Relaxed structures: Tl4SnSe8

A uniaxial stress strained Tl4SnSe8 along [0001]. Positive strain is tensile. Indices refer to the conventional cell of the ordered crystal (R3m). The atoms and the rest of the lattice relaxed, so that the only stress is the imposed one.

Tl4SnSe8 (R3m), relaxed in SCAN+rVV10 (VASP):
{"group": "R3m", "cell": {"a": 8.093, "c": 19.735}, "sites": [["Se", "3a", 0, 0, 0.3789], ["Se", "3a", 0, 0, 0.8617], ["Se", "9b", 0.0264, 0.5132, 0.3796], ["Se", "9b", 0.1695, 0.3389, 0.2194], ["Sn", "3a", 0, 0, 0.6219], ["Tl", "3a", 0, 0, 0.9963], ["Tl", "9b", 0.0319, 0.5159, 0.1333]]}

Tl4SnSe8 (R3m), -0.75% uniaxial strain along [0001], relaxed in r2SCAN (VASP):
{"group": "R3m", "cell": {"a": 8.174, "c": 19.747}, "sites": [["Se", "3a", 0, 0, 0.3794], ["Se", "3a", 0, 0, 0.8622], ["Se", "9b", 0.0278, 0.5139, 0.3796], ["Se", "9b", 0.1714, 0.3428, 0.2192], ["Sn", "3a", 0, 0, 0.6213], ["Tl", "3a", 0, 0, 0.9974], ["Tl", "9b", 0.0307, 0.5153, 0.1329]]}

Tl4SnSe8 (R3m), -0.75% uniaxial strain along [0001], relaxed in PBEsol (VASP):
{"group": "R3m", "cell": {"a": 8.122, "c": 19.526}, "sites": [["Se", "3a", 0, 0, 0.3774], ["Se", "3a", 0, 0, 0.8607], ["Se", "9b", 0.0279, 0.514, 0.3804], ["Se", "9b", 0.1701, 0.3401, 0.2197], ["Sn", "3a", 0, 0, 0.6218], ["Tl", "3a", 0, 0, 0.9969], ["Tl", "9b", 0.0323, 0.5162, 0.1329]]}

Tl4SnSe8 (R3m), -0.75% uniaxial strain along [0001], relaxed in SCAN+rVV10 (VASP):
{"group": "R3m", "cell": {"a": 8.111, "c": 19.588}, "sites": [["Se", "3a", 0, 0, 0.378], ["Se", "3a", 0, 0, 0.8617], ["Se", "9b", 0.0263, 0.5132, 0.3799], ["Se", "9b", 0.1696, 0.3392, 0.2195], ["Sn", "3a", 0, 0, 0.6218], ["Tl", "3a", 0, 0, 0.9967], ["Tl", "9b", 0.0321, 0.5161, 0.1331]]}

Tl4SnSe8 (R3m), -1.5% uniaxial strain along [0001], relaxed in r2SCAN (VASP):
{"group": "R3m", "cell": {"a": 8.193, "c": 19.598}, "sites": [["Se", "3a", 0, 0, 0.3784], ["Se", "3a", 0, 0, 0.862], ["Se", "9b", 0.0273, 0.5136, 0.38], ["Se", "9b", 0.1717, 0.3433, 0.2193], ["Sn", "3a", 0, 0, 0.6216], ["Tl", "3a", 0, 0, 0.9976], ["Tl", "9b", 0.0312, 0.5156, 0.1327]]}

Tl4SnSe8 (R3m), -1.5% uniaxial strain along [0001], relaxed in PBEsol (VASP):
{"group": "R3m", "cell": {"a": 8.143, "c": 19.378}, "sites": [["Se", "3a", 0, 0, 0.3764], ["Se", "3a", 0, 0, 0.8601], ["Se", "9b", 0.0273, 0.5137, 0.3808], ["Se", "9b", 0.1704, 0.3408, 0.2199], ["Sn", "3a", 0, 0, 0.6223], ["Tl", "3a", 0, 0, 0.9969], ["Tl", "9b", 0.033, 0.5165, 0.1326]]}

Tl4SnSe8 (R3m), -1.5% uniaxial strain along [0001], relaxed in SCAN+rVV10 (VASP):
{"group": "R3m", "cell": {"a": 8.129, "c": 19.44}, "sites": [["Se", "3a", 0, 0, 0.377], ["Se", "3a", 0, 0, 0.8616], ["Se", "9b", 0.0262, 0.5131, 0.3802], ["Se", "9b", 0.1698, 0.3395, 0.2196], ["Sn", "3a", 0, 0, 0.6219], ["Tl", "3a", 0, 0, 0.9972], ["Tl", "9b", 0.0324, 0.5162, 0.1328]]}

Tl4SnSe8 (R3m), -2.25% uniaxial strain along [0001], relaxed in r2SCAN (VASP):
{"group": "R3m", "cell": {"a": 8.213, "c": 19.449}, "sites": [["Se", "3a", 0, 0, 0.3774], ["Se", "3a", 0, 0, 0.8618], ["Se", "9b", 0.0269, 0.5135, 0.3804], ["Se", "9b", 0.1719, 0.3438, 0.2194], ["Sn", "3a", 0, 0, 0.6219], ["Tl", "3a", 0, 0, 0.9979], ["Tl", "9b", 0.0317, 0.5158, 0.1324]]}

Tl4SnSe8 (R3m), -2.25% uniaxial strain along [0001], relaxed in PBEsol (VASP):
{"group": "R3m", "cell": {"a": 8.162, "c": 19.231}, "sites": [["Se", "3a", 0, 0, 0.3753], ["Se", "3a", 0, 0, 0.8596], ["Se", "9b", 0.0266, 0.5133, 0.3812], ["Se", "9b", 0.1707, 0.3413, 0.2201], ["Sn", "3a", 0, 0, 0.6226], ["Tl", "3a", 0, 0, 0.9971], ["Tl", "9b", 0.0336, 0.5168, 0.1324]]}

Tl4SnSe8 (R3m), -2.25% uniaxial strain along [0001], relaxed in SCAN+rVV10 (VASP):
{"group": "R3m", "cell": {"a": 8.147, "c": 19.292}, "sites": [["Se", "3a", 0, 0, 0.3761], ["Se", "3a", 0, 0, 0.8614], ["Se", "9b", 0.0258, 0.5129, 0.3805], ["Se", "9b", 0.1699, 0.3398, 0.2197], ["Sn", "3a", 0, 0, 0.622], ["Tl", "3a", 0, 0, 0.9976], ["Tl", "9b", 0.0328, 0.5164, 0.1326]]}

Tl4SnSe8 (R3m), -2.25% uniaxial strain along [0001], other dimensions held, relaxed in r2SCAN (VASP):
{"group": "R3m", "cell": {"a": 8.156, "c": 19.449}, "sites": [["Se", "3a", 0, 0, 0.3771], ["Se", "3a", 0, 0, 0.8619], ["Se", "9b", 0.0268, 0.5134, 0.3803], ["Se", "9b", 0.1707, 0.3414, 0.2196], ["Sn", "3a", 0, 0, 0.6218], ["Tl", "3a", 0, 0, 0.9977], ["Tl", "9b", 0.0316, 0.5158, 0.1325]]}

Tl4SnSe8 (R3m), -2.25% uniaxial strain along [0001], other dimensions held, relaxed in PBEsol (VASP):
{"group": "R3m", "cell": {"a": 8.103, "c": 19.231}, "sites": [["Se", "3a", 0, 0, 0.3749], ["Se", "3a", 0, 0, 0.8599], ["Se", "9b", 0.0265, 0.5132, 0.3811], ["Se", "9b", 0.1693, 0.3386, 0.2203], ["Sn", "3a", 0, 0, 0.6225], ["Tl", "3a", 0, 0, 0.9968], ["Tl", "9b", 0.0337, 0.5169, 0.1325]]}

Tl4SnSe8 (R3m), -2.25% uniaxial strain along [0001], other dimensions held, relaxed in SCAN+rVV10 (VASP):
{"group": "R3m", "cell": {"a": 8.094, "c": 19.292}, "sites": [["Se", "3a", 0, 0, 0.3759], ["Se", "3a", 0, 0, 0.8617], ["Se", "9b", 0.0258, 0.5129, 0.3805], ["Se", "9b", 0.1688, 0.3375, 0.2198], ["Sn", "3a", 0, 0, 0.6218], ["Tl", "3a", 0, 0, 0.9975], ["Tl", "9b", 0.0327, 0.5164, 0.1327]]}
